Relaxed surfaces of RbSr3Nb8O16 (P21/m)

Miller indices refer to the conventional cell with roughly a = 5.1 Å, b = 5.9 Å, c = 25.9 Å, beta = 90.1°. A slab's termination, or an adsorbate's site, needn't be the most stable one. Unless it was free, the lattice is the bulk crystal's, which may come from another functional.

A (124) slab (80 Nb, 160 O, 10 Rb and 30 Sr atoms), relaxed in r2SCAN:
280
Lattice="11.7905 0 0 -5.8961 27.7481 0 0 0 27.2621" pbc="T T F"
Nb 0.012 7.817 8.049
Nb 8.89 7.88 8.049
Nb 2.989 7.849 8.05
Nb 5.92 7.859 8.061
Nb -2.959 22.148 8.064
Nb 0.029 22.204 8.074
Nb 2.94 22.246 8.096
Nb 5.934 22.262 8.075
Rb 7.187 12.013 8.156
O 1.508 6.419 8.329
O 7.417 6.43 8.272
O 10.314 6.366 8.284
O 4.454 6.472 8.317
O 7.343 20.704 8.334
O 4.448 20.798 8.286
Sr 4.335 25.737 8.293
O -1.455 20.744 8.384
O 1.488 20.819 8.381
Sr 8.747 4.415 8.543
Sr 5.763 18.757 8.538
O -3.023 14.225 8.645
O -0.063 14.197 8.596
O 5.878 14.3 8.589
O -3.011 27.55 8.637
O 2.971 27.59 8.633
O 2.916 14.025 8.732
O 5.837 27.516 8.67
O -0.023 27.403 8.752
O 1.488 8.865 9.032
O -1.432 8.822 9.09
O 4.46 8.866 9.06
O 7.406 8.855 9.092
Rb -0.197 11.529 9.137
O -4.4 23.212 9.14
O -1.479 23.282 9.144
O 1.505 23.247 9.154
Sr 1.382 4.074 9.254
Sr -1.581 18.397 9.267
O 4.431 23.278 9.286
Sr -3.126 25.347 9.328
O 5.88 2.064 9.534
O -0.018 2.187 9.536
O 2.905 16.354 9.5
O 2.91 2.192 9.568
O 8.807 2.242 9.552
Nb 1.39 14.91 9.643
Nb 4.386 14.953 9.648
O -2.977 16.534 9.617
O -0.049 16.522 9.575
O 5.837 16.602 9.56
Nb 4.408 0.635 9.721
Nb 7.315 0.646 9.732
Nb -1.536 15.014 9.744
Nb 7.358 15.089 9.742
Nb 1.442 0.699 9.766
Nb 10.304 0.765 9.774
Nb -1.428 7.056 10.396
Nb 1.516 7.118 10.41
Nb 4.462 7.095 10.393
Nb 7.394 7.077 10.396
Nb -4.399 21.386 10.409
Nb 1.501 21.416 10.409
Nb 4.436 21.405 10.386
Nb -1.462 21.457 10.41
Sr 0.143 24.718 10.545
Rb 3.117 10.827 10.606
O 8.865 5.54 10.725
O 0.073 5.604 10.721
O 2.966 5.582 10.702
O 5.946 5.617 10.739
O -2.903 19.94 10.731
O 0.003 19.915 10.703
O 2.981 19.939 10.736
O 5.908 19.876 10.734
Sr 4.577 3.63 10.794
O -1.512 13.215 10.838
O 7.3 13.251 10.814
Sr 1.639 17.916 10.757
O 4.376 26.614 10.814
O 1.447 13.221 10.867
O 4.375 13.247 10.869
O -4.442 26.599 10.873
O -1.522 26.57 10.888
O 1.47 26.639 10.91
O 0.031 7.953 11.585
O 2.994 7.965 11.6
O 5.935 7.959 11.587
O 8.884 7.957 11.569
O -2.943 22.323 11.636
O 2.971 22.304 11.628
O 5.92 22.349 11.646
Rb 7.239 10.461 11.666
O 0.026 22.36 11.66
Sr 4.297 24.339 11.723
O 1.44 1.191 11.811
O 7.337 1.225 11.819
O 4.382 1.26 11.807
Sr 8.715 3.168 11.812
O -1.512 15.49 11.801
O 4.349 15.513 11.793
O 1.446 15.551 11.775
O 7.338 15.555 11.844
Sr 5.746 17.44 11.814
O 10.316 1.25 11.857
Nb -0.042 14.02 12.112
Nb 5.838 14.022 12.119
Nb 8.799 13.989 12.093
Nb 5.873 27.443 12.11
Nb -2.984 27.477 12.14
Nb -0.027 27.517 12.143
Nb 2.921 27.479 12.136
Nb 2.915 14.034 12.154
Nb 0.057 6.196 12.763
Nb 2.984 6.183 12.776
Nb 5.939 6.214 12.783
Nb 8.877 6.225 12.786
Nb -2.915 20.496 12.767
Nb 0.021 20.476 12.759
Nb 2.974 20.517 12.775
Nb 5.912 20.527 12.794
O 1.533 4.694 13.098
O 4.468 4.663 13.113
O 7.407 4.726 13.11
O 10.347 4.666 13.069
Sr -2.794 17.013 13.133
O -1.435 18.996 13.067
O 1.507 18.973 13.09
O 4.437 19.034 13.089
O 7.382 18.971 13.055
Sr 0.175 2.738 13.181
Rb -1.302 9.789 13.18
O 5.853 12.238 13.238
O 2.894 12.261 13.242
Sr -4.283 23.644 13.183
O 2.921 25.631 13.233
O 5.884 25.601 13.232
O -0.032 25.655 13.178
O 8.81 12.233 13.255
O -0.042 12.263 13.257
O -2.974 25.672 13.261
O -1.42 7.033 14.02
O 1.516 7.031 14.005
O 4.454 7.061 14.007
O 7.411 7.056 14.024
O -1.448 21.37 14.001
O 1.484 21.441 14.03
O 4.447 21.411 14.029
Sr 4.268 2.281 14.13
Rb 2.775 9.505 14.082
O -2.995 14.631 14.149
Sr 1.299 16.556 14.082
O -4.39 21.387 14.085
Sr -0.14 23.398 14.079
O -0.033 0.321 14.172
O 2.909 0.298 14.195
O 5.882 0.323 14.207
O 8.827 0.26 14.173
O -0.06 14.6 14.164
O 2.917 14.628 14.193
O 5.857 14.568 14.152
Nb -1.511 13.111 14.486
Nb 1.417 13.098 14.499
Nb 4.387 13.069 14.476
Nb 7.325 13.08 14.479
Nb -1.507 26.546 14.496
Nb 1.456 26.515 14.468
Nb 4.394 26.526 14.487
Nb -4.443 26.566 14.503
Nb 1.516 5.274 15.15
Nb 7.425 5.272 15.143
Nb 10.349 5.26 15.109
Nb 7.395 19.525 15.119
Nb -1.438 19.565 15.122
Nb 4.447 19.563 15.126
Nb 4.465 5.305 15.169
Nb 1.495 19.599 15.152
Sr 7.518 1.854 15.448
O 5.926 3.739 15.419
O 2.948 18.044 15.405
O 5.927 18.069 15.444
O 0.028 3.743 15.488
O 2.986 3.804 15.461
O 8.915 3.781 15.469
Sr 4.549 16.126 15.45
O -2.908 18.034 15.455
O 0.034 18.103 15.451
Sr 3.071 22.703 15.539
Rb 6.025 8.833 15.597
O -4.448 24.682 15.602
O -1.48 24.719 15.626
O 1.447 24.693 15.617
O 4.396 24.738 15.634
O -1.52 11.329 15.662
O 1.442 11.341 15.677
O 4.38 11.337 15.693
O 7.329 11.335 15.675
O 5.964 6.043 16.448
O 8.889 6.047 16.393
O 0.027 6.073 16.395
O 2.985 6.079 16.424
O 0.019 20.443 16.389
O 2.992 20.429 16.448
O 5.898 20.403 16.352
O -2.901 20.473 16.375
Sr -0.165 1.378 16.505
O 1.401 13.69 16.541
O 7.318 13.677 16.523
O 4.399 13.754 16.537
Sr -3.104 15.664 16.468
O -1.52 27.102 16.531
O 4.387 27.103 16.526
O 1.46 27.167 16.528
O -1.493 13.712 16.56
O -4.426 27.127 16.559
Rb -1.644 8.467 16.656
Sr -4.566 22.324 16.717
Nb -0.042 12.176 16.852
Nb 2.901 12.238 16.866
Nb 5.87 12.217 16.866
Nb 8.802 12.199 16.869
Nb -2.961 25.585 16.852
Nb 2.932 25.637 16.876
Nb 5.867 25.626 16.853
Nb -0.024 25.656 16.853
Nb 5.906 4.205 17.52
Nb 3.009 4.28 17.518
Nb 2.96 18.529 17.488
Nb 0.032 18.595 17.496
Nb 5.949 18.648 17.53
Nb -2.934 18.659 17.541
O 4.451 2.76 17.646
Nb 8.878 4.341 17.614
Nb 0.083 4.384 17.619
O 7.427 2.692 17.703
O 1.523 2.772 17.687
O -1.437 17.102 17.694
O 1.491 17.107 17.726
O 4.456 17.052 17.71
O 7.384 17.23 17.728
O 10.359 2.94 17.763
Sr -1.297 21.695 17.934
Sr 3.055 0.897 17.995
Sr 0.092 15.22 18.008
O 2.937 23.764 17.976
Rb 1.67 7.765 18.125
O -2.944 23.76 18.119
O -0.022 23.83 18.122
O 5.862 23.796 18.108
O -0.014 10.429 18.23
O 5.858 10.439 18.17
O 8.804 10.428 18.202
O 2.905 10.472 18.172
O 10.348 5.269 18.53
O 7.391 19.639 18.51
O 4.496 5.069 18.617
O -1.411 19.492 18.625
O 1.531 19.526 18.592
O 4.396 19.452 18.629
Sr 7.501 0.537 18.724
O 7.386 4.994 18.673
O 1.537 5.097 18.666
Sr 4.517 14.879 18.72
O 8.81 12.822 18.945
O -0.034 12.875 18.933
O 5.88 26.223 18.881
O -2.968 26.298 18.878
O 0.024 26.339 18.929
O 2.95 12.928 18.978
O 5.847 12.864 18.99
Sr 3.033 21.305 18.969
O 2.92 26.244 18.976
Rb 6.077 7.281 19.106
Nb -1.516 11.445 19.212
Nb 4.374 11.414 19.213
Nb 7.344 11.435 19.201
Nb 1.462 11.477 19.213
Nb -4.451 24.838 19.188
Nb 1.434 24.78 19.187
Nb 4.428 24.796 19.166
Nb -1.464 24.894 19.198

A (121) slab (80 Nb, 160 O, 10 Rb and 30 Sr atoms), relaxed in r2SCAN:
280
Lattice="11.7905 0 0 4.4207 25.9271 0 0 0 29.0246" pbc="T T F"
Sr 8.678 5.329 8.067
Nb 3.028 8.669 8.186
Nb 5.962 8.686 8.185
Nb 8.937 8.721 8.175
Nb 11.857 8.686 8.17
O 12.121 23.353 8.196
O 10.34 1.134 8.484
Sr 10.185 25 8.529
O 7.385 0.92 8.596
O 4.383 0.988 8.551
O 1.434 3.308 8.574
O 10.38 7.24 8.618
Rb 2.728 12.424 8.606
O 4.418 3.506 8.707
O 7.357 3.554 8.724
O 1.558 7.323 8.712
O 7.453 7.332 8.672
O 10.294 3.721 8.775
O 4.503 7.357 8.788
O 7.446 9.847 9.004
O 10.407 9.812 9.05
O 13.337 9.85 8.976
O 4.489 9.896 8.958
Sr 13.684 25.062 9.145
Nb 5.891 2.222 9.342
Nb 3.022 2.194 9.351
Nb 11.687 2.214 9.38
Nb 8.805 2.271 9.378
Sr 12.104 5.342 9.364
Sr 8.6 18.553 9.42
Nb 11.685 22.084 9.524
Nb 5.925 21.855 9.636
Nb 8.792 21.946 9.684
Nb 14.828 21.851 9.691
O 7.314 14.423 9.911
O 10.238 14.466 9.867
O 4.356 14.247 9.977
O 13.194 14.259 9.988
O 13.219 20.63 9.986
O 4.347 16.693 10.139
O 10.289 20.521 10.09
Sr 4.351 5.272 10.24
Rb 6.145 12.012 10.231
O 13.195 16.722 10.168
O 7.307 16.876 10.246
O 10.228 16.962 10.194
O 4.436 20.539 10.302
O 7.367 20.493 10.252
O 4.442 23.102 10.476
O 7.36 23.136 10.526
Nb 1.552 8.424 10.637
Nb 7.441 8.407 10.63
Nb 10.38 8.364 10.643
O 13.373 23.104 10.565
O 10.289 23.185 10.564
Nb 4.492 8.481 10.656
Nb 2.879 15.397 10.717
Nb 11.721 15.422 10.717
Nb 5.84 15.452 10.718
Nb 8.775 15.495 10.757
Sr 11.96 18.62 10.796
O 2.918 0.847 10.918
O 5.865 0.786 10.905
O 8.857 0.821 10.919
O 11.778 0.854 10.911
Rb 10.146 11.985 10.924
O 2.949 3.377 11.091
O 5.894 3.364 11.143
O 11.781 3.411 11.11
O 8.806 3.324 11.173
O 5.944 7.024 11.307
O 8.906 7.02 11.317
O 11.873 6.998 11.334
O 3.032 7.089 11.305
Sr 5.872 24.838 11.428
O 8.917 9.518 11.568
O 11.844 9.54 11.558
O 3.004 9.573 11.595
O 5.986 9.553 11.612
Sr 4.263 18.415 11.699
Nb 4.403 2.017 11.885
Nb 7.356 1.964 11.877
Nb 10.295 2.011 11.897
Nb 1.472 2.063 11.869
Sr 7.487 5.188 12.047
Nb 7.38 21.628 12.104
Nb 10.319 21.6 12.097
Nb 13.257 21.642 12.068
Nb 4.431 21.659 12.12
O 5.814 14.107 12.33
O 8.792 14.089 12.323
O 11.733 14.126 12.338
O 2.886 14.134 12.374
O 11.734 16.624 12.54
Sr 10.152 24.805 12.456
O 8.771 16.543 12.603
O 2.902 16.584 12.572
O 5.821 16.599 12.587
Rb 13.369 11.746 12.669
O 5.881 20.244 12.788
O 11.812 20.246 12.786
O 8.855 20.255 12.795
O 14.729 20.291 12.76
Sr 11.677 5.011 13.018
O 11.785 22.861 13.035
O 8.862 22.803 13.057
O 14.74 22.809 13.057
O 5.901 22.861 13.09
Nb 5.952 8.143 13.178
Nb 3.018 8.156 13.158
Nb 8.913 8.158 13.162
Nb 11.859 8.185 13.164
Nb 4.349 15.242 13.349
Nb 7.301 15.189 13.313
Nb 10.249 15.234 13.314
Nb 13.219 15.276 13.325
O 1.448 0.556 13.423
Sr 7.442 18.367 13.395
O 7.365 0.535 13.464
O 4.393 0.578 13.459
O 10.313 0.611 13.47
O 4.402 3.113 13.695
O 1.487 3.176 13.707
O 7.344 3.169 13.665
O 10.299 3.151 13.693
O 1.523 6.753 13.867
O 4.498 6.797 13.888
O 7.438 6.764 13.93
O 10.381 6.826 13.875
Rb 5.697 11.691 13.867
Sr 13.407 24.562 13.958
O 4.475 9.283 14.128
O 7.429 9.315 14.11
O 10.383 9.308 14.116
O 13.342 9.29 14.146
Nb 2.938 1.752 14.406
Nb 5.872 1.783 14.412
Nb 8.837 1.816 14.403
Nb 11.781 1.8 14.42
Sr 11.612 18.183 14.426
Sr 3.126 4.98 14.598
Nb 5.901 21.347 14.621
Nb 8.866 21.379 14.612
Nb 11.8 21.411 14.619
Nb 14.748 21.363 14.605
O 7.309 13.848 14.915
O 4.355 13.855 14.909
O 10.263 13.88 14.897
O 13.187 13.873 14.878
O 4.357 16.337 15.15
O 7.3 16.398 15.095
O 10.24 16.366 15.137
Sr 5.752 24.528 15.066
Rb 9.041 11.471 15.158
O 13.214 16.41 15.158
O 4.439 20.011 15.332
O 10.336 20.05 15.33
O 13.251 19.986 15.317
O 7.394 19.994 15.359
Sr 7.296 4.796 15.63
O 4.425 22.552 15.555
O 7.372 22.627 15.56
O 10.345 22.584 15.566
O 13.29 22.607 15.601
Nb 1.519 7.887 15.699
Nb 4.489 7.929 15.711
Nb 10.389 7.921 15.676
Nb 7.437 7.974 15.711
Nb 8.786 15.02 15.847
O 8.837 0.302 15.934
Nb 2.879 14.977 15.86
Nb 5.825 15.005 15.863
Nb 11.719 15.007 15.866
O 2.953 0.302 15.989
O 5.875 0.36 15.968
O 11.788 0.354 15.968
Sr 14.852 18.152 16.007
O 2.926 2.917 16.239
O 5.882 2.908 16.229
O 8.857 2.918 16.236
O 11.799 2.872 16.264
O 5.967 6.62 16.422
O 8.917 6.563 16.438
Rb 13.16 11.417 16.356
O 3.004 6.538 16.485
O 11.836 6.578 16.452
Sr 9.007 24.285 16.569
O 3.005 9.037 16.686
O 11.851 9.029 16.651
O 5.946 9.074 16.702
O 8.924 9.056 16.694
Nb 7.358 1.535 16.921
Nb 10.307 1.503 16.904
Nb 4.419 1.563 16.927
Nb 1.481 1.521 16.956
Sr 7.251 17.974 16.978
Nb 10.335 21.146 17.139
Nb 4.443 21.152 17.128
Nb 7.382 21.199 17.147
Nb 13.266 21.1 17.155
Sr 10.475 4.748 17.325
O 8.752 13.61 17.412
O 11.734 13.589 17.43
O 2.893 13.622 17.466
O 5.82 13.645 17.457
Sr 13.287 24.252 17.597
O 5.832 16.143 17.708
O 8.794 16.139 17.717
O 11.706 16.074 17.719
O 2.864 16.165 17.69
O 5.932 19.839 17.852
O 8.844 19.799 17.882
O 11.789 19.786 17.934
O 14.748 19.752 17.915
Rb 4.592 11.178 18.101
O 5.881 22.341 18.106
O 11.82 22.316 18.106
O 14.75 22.309 18.113
O 8.872 22.377 18.12
Sr 2.777 4.543 18.229
Nb 3.017 7.741 18.308
Nb 5.963 7.668 18.267
Nb 8.897 7.71 18.306
Nb 11.859 7.766 18.308
Nb 10.246 14.682 18.368
Nb 13.185 14.739 18.387
Nb 4.358 14.799 18.381
Nb 7.296 14.756 18.394
O 7.378 0.027 18.499
O 1.364 0.059 18.46
O 10.296 0.061 18.549
O 8.87 25.905 18.46
O 10.302 2.624 18.722
O 7.371 2.67 18.773
O 4.51 6.201 18.831
O 7.431 6.287 18.778
Rb 8.593 11.151 18.794
Sr 10.387 17.891 18.785
O 4.449 2.642 18.934
O 1.543 6.44 18.856
O 10.391 6.47 18.886
O 1.519 2.533 19.039
O 1.544 8.904 19.036
O 10.382 8.916 19.048
O 7.424 8.74 19.114
O 4.5 8.697 19.158
Nb 5.946 1.217 19.341
Nb 11.701 1.312 19.334
Nb 8.813 1.308 19.389
Nb 3.053 1.079 19.501
Sr 6.138 4.61 19.604
Nb 5.933 20.891 19.646
Nb 14.841 20.949 19.645
Sr 14.425 17.821 19.661
Nb 8.846 20.941 19.683
Nb 11.715 20.969 19.674
Sr 5.475 24.028 19.88
O 7.292 13.316 20.021
O 13.191 13.313 20.048
O 4.331 13.351 19.975
O 10.249 13.267 20.066
O 10.235 15.806 20.237
O 4.443 19.442 20.249
O 13.18 15.84 20.312
O 7.381 19.608 20.301
O 10.32 19.657 20.318
Rb 12.01 10.739 20.419
O 7.285 15.831 20.352
O 4.358 15.923 20.406
O 7.353 22.243 20.428
O 13.304 19.855 20.451
O 4.398 22.029 20.541
O 10.355 22.174 20.473
Sr 8.974 24.09 20.495
Nb 5.801 14.441 20.849
Nb 8.776 14.477 20.84
Nb 11.71 14.494 20.838
O 7.037 25.737 20.828
Nb 2.881 14.477 20.854
Sr 6.06 17.834 20.958

A (123) slab (80 Nb, 160 O, 10 Rb and 30 Sr atoms), relaxed in r2SCAN with the first 94 atoms held:
280
Lattice="11.7905 0 0 1.473 26.9136 0 0 0 28.2498" pbc="T T F"
Sr 8.704 4.006 12.059
O 1.527 19.746 12.208
O 4.473 19.811 12.197
O 7.397 19.759 12.165
O 10.369 19.774 12.185
O 1.422 2.018 12.304
O 4.367 2.083 12.293
O 7.316 2.056 12.316
O 10.289 2.07 12.336
Sr 8.981 17.823 12.442
Nb 11.749 0.539 12.746
Sr 11.65 24.271 12.749
Nb 2.894 0.57 12.763
Nb 5.854 0.606 12.766
Nb 8.789 0.57 12.763
Nb 11.847 7.076 12.844
Nb 2.987 7.047 12.854
Nb 5.958 7.072 12.855
Nb 8.896 7.106 12.863
O 2.882 13.105 12.915
O 5.843 13.091 12.928
O 8.798 13.095 12.949
O 11.74 13.121 12.936
O 10.368 22.224 12.914
O 1.501 22.286 12.915
O 4.475 22.262 12.923
Rb 10.48 10.672 12.967
O 7.422 22.274 12.958
O 1.532 5.593 13.298
O 4.478 5.554 13.319
O 7.43 5.628 13.308
O 10.348 5.567 13.277
Sr 1.331 17.439 13.385
Sr 11.933 3.664 13.563
O 5.834 15.475 13.641
O 8.786 15.549 13.63
O 11.732 15.51 13.65
O 2.916 15.536 13.672
O 1.524 7.982 14.013
O 4.466 8.008 13.999
O 7.421 8.012 14.021
O 10.381 7.998 14.033
Rb 2.784 10.431 13.981
O 1.445 25.73 14.033
O 7.314 25.743 13.99
O 4.369 25.793 14.035
O 10.262 25.754 14.025
Nb 1.417 14.027 14.104
Nb 4.368 13.997 14.085
Nb 7.306 14.03 14.093
Nb 10.277 14.056 14.094
Nb 4.475 20.533 14.185
Nb 7.41 20.496 14.182
Nb 10.37 20.533 14.185
Nb 1.515 20.563 14.202
Sr 3.087 23.745 14.2
Sr 4.283 3.28 14.506
O 2.975 19.033 14.612
O 5.948 19.047 14.632
O 11.842 19.085 14.644
O 11.737 1.356 14.741
O 8.896 19.02 14.655
O 2.894 1.329 14.763
O 5.867 1.344 14.783
O 8.791 1.292 14.751
Sr 4.56 17.097 14.89
Sr 7.229 23.545 15.196
Nb 8.801 26.727 15.194
Nb 2.906 26.794 15.213
Nb 5.841 26.758 15.21
Nb 11.736 26.758 15.21
Nb 1.537 6.346 15.303
Nb 7.425 6.349 15.292
Nb 10.356 6.32 15.301
Nb 4.474 6.38 15.311
Rb 6.059 9.945 15.415
O 1.422 12.364 15.375
O 4.377 12.369 15.396
O 7.318 12.395 15.383
O 10.252 12.379 15.362
O 3.001 21.547 15.405
O 5.946 21.497 15.361
O 11.844 21.536 15.37
O 8.87 21.56 15.362
O 5.926 4.84 15.724
O 8.901 4.866 15.746
O 11.847 4.828 15.766
O 3.008 4.901 15.755
Sr 8.7 16.712 15.832
Sr 7.511 2.938 16.01
O 1.413 14.749 16.088
O 4.365 14.822 16.077
O 7.31 14.784 16.097
O 10.285 14.81 16.119
Rb 7.307 12.287 7.675
Nb 3 8.297 8.003
Nb 5.925 8.308 8.01
Nb 8.898 8.331 7.99
Nb 11.814 8.267 7.997
O 5.857 14.437 8.148
O 11.715 14.577 8.078
O 8.786 14.53 8.184
O 7.426 6.905 8.338
O 2.868 14.317 8.31
O 10.325 6.844 8.356
O 1.515 6.899 8.406
O 4.462 6.945 8.392
Sr 10.118 18.717 8.5
Sr 8.76 4.929 8.743
O 2.859 16.709 8.826
O 5.814 16.8 8.812
O 1.496 9.397 8.888
O 4.47 9.396 8.922
O 7.414 9.393 8.946
O 10.365 9.361 8.941
Rb 11.586 11.98 8.901
O 8.798 16.915 8.929
O 11.718 16.982 8.884
Nb 1.37 15.338 9.068
Nb 4.425 15.339 9.06
Nb 7.332 15.472 9.168
Nb 10.243 15.464 9.196
Sr 11.691 25.393 9.182
O 11.713 0.305 9.32
O 2.868 0.355 9.272
O 8.854 0.369 9.279
O 5.852 0.248 9.377
Nb 4.454 21.88 9.376
Nb 7.433 21.907 9.378
Nb 1.511 21.97 9.373
Nb 10.379 21.984 9.383
Sr 1.37 4.651 9.532
O 11.818 20.452 9.592
O 2.99 20.488 9.729
O 8.907 20.49 9.723
O 5.957 20.502 9.783
O 8.791 2.842 9.934
O 11.752 2.791 9.946
Sr 1.671 18.433 9.928
O 5.866 2.686 9.972
O 2.897 2.808 9.99
Sr 4.252 25.136 10.164
Nb 1.422 1.337 10.317
Nb 4.392 1.278 10.274
Nb 7.295 1.282 10.281
Nb 10.286 1.394 10.319
Rb 3.118 11.462 10.296
Nb 7.404 7.738 10.402
Nb 10.372 7.725 10.404
Nb 1.523 7.784 10.417
Nb 4.47 7.75 10.404
O 2.997 22.978 10.413
O 8.908 22.997 10.419
O 5.922 23.05 10.37
O 1.449 13.845 10.495
O 7.297 13.83 10.472
O 10.279 13.81 10.482
O 4.339 13.854 10.51
O 11.84 23.053 10.517
Sr 5.741 18.179 10.703
O 2.967 6.276 10.84
O 8.881 6.247 10.852
O 5.962 6.307 10.871
O 11.866 6.31 10.862
Sr 4.57 4.348 11.09
O 1.448 16.235 11.176
O 4.339 16.2 11.151
O 7.311 16.246 11.208
O 10.259 16.184 11.198
Rb 7.218 11.2 11.449
O 3.002 8.724 11.535
O 5.945 8.712 11.517
O 8.893 8.724 11.495
O 11.829 8.725 11.514
O 11.725 26.497 11.548
Nb 8.787 14.72 11.641
O 2.911 26.51 11.581
O 5.841 26.475 11.595
O 8.807 26.544 11.61
Nb 2.91 14.771 11.706
Nb 5.83 14.762 11.661
Nb 11.736 14.761 11.652
Nb 11.833 21.219 11.732
Sr 7.502 24.545 11.656
Nb 2.996 21.249 11.756
Nb 8.901 21.246 11.755
Nb 5.935 21.291 11.771
O 5.971 7.225 16.524
O 8.879 7.22 16.484
O 11.841 7.245 16.484
O 2.996 7.256 16.501
Rb 10.159 9.62 16.49
Nb 2.886 13.314 16.52
Nb 5.851 13.344 16.526
Nb 8.789 13.316 16.536
Nb 11.736 13.277 16.506
O 2.902 25.011 16.476
O 5.864 25.046 16.505
O 8.807 25.014 16.51
O 11.741 25.069 16.504
Nb 2.986 19.78 16.616
Nb 5.95 19.812 16.618
Nb 8.887 19.849 16.644
Nb 11.843 19.81 16.618
Sr 10.452 22.998 16.696
Sr 11.641 2.575 16.974
O 4.475 18.328 17.1
O 10.356 18.334 17.083
O 1.509 18.365 17.118
O 7.432 18.392 17.094
O 1.457 0.611 17.215
O 4.358 0.584 17.187
O 7.335 0.646 17.201
O 10.261 0.591 17.189
Sr 11.947 16.367 17.608
Nb 4.39 26.018 17.645
Nb 1.426 26.059 17.64
Nb 7.326 26.088 17.649
O 1.51 20.788 17.742
Nb 10.282 26.073 17.672
Nb 5.913 5.51 17.787
Nb 3.005 5.566 17.763
Nb 8.924 5.618 17.837
Nb 11.857 5.639 17.818
O 4.485 20.848 17.768
O 7.398 20.825 17.783
O 10.372 20.829 17.82
Sr 2.817 22.762 17.804
O 2.9 11.618 17.903
O 5.83 11.614 17.853
O 8.783 11.611 17.897
O 11.739 11.584 17.936
O 1.53 4.07 18.041
O 7.428 4.02 18.13
O 4.461 4.079 18.059
O 10.361 4.211 18.101
Rb 1.638 9.025 18.089
Sr 4.245 16.099 18.339
Sr 3.058 2.246 18.524
O 11.728 14.043 18.55
O 8.763 14.05 18.64
O 2.896 14.063 18.598
O 10.362 6.589 18.725
O 5.867 14.101 18.709
O 7.386 6.41 18.801
O 1.551 6.458 18.807
O 4.501 6.463 18.774
Nb 4.367 12.612 18.908
Nb 7.3 12.584 18.897
Nb 10.263 12.636 18.906
Nb 1.426 12.651 18.898
O 10.289 24.308 18.948
Rb 6.073 8.702 19.103
Nb 7.429 19.126 19.078
Nb 10.372 19.1 19.096
Nb 1.538 19.205 19.136
Nb 4.451 19.174 19.123
O 4.413 24.311 19.072
O 1.426 24.35 19.052
O 7.326 24.384 19.059
Sr 6.062 22.223 19.207
Sr 7.483 1.952 19.331
O 5.962 17.614 19.409
O 8.878 17.705 19.448
O 3.004 17.799 19.429
O 11.854 17.798 19.476
O 13.235 26.835 19.607
O 4.383 26.906 19.604
O 5.899 0.041 19.661
O 10.274 26.863 19.714
Sr 7.567 15.883 19.802
O 3.024 20.246 19.998
Nb 11.784 25.443 20.024
Nb 2.902 25.481 20.038
Nb 5.888 25.535 20.048
O 5.979 20.092 20.117
O 8.905 20.182 20.074
O 11.791 20.223 20.065
Nb 8.781 25.423 20.053
Sr 10.365 22.022 20.289
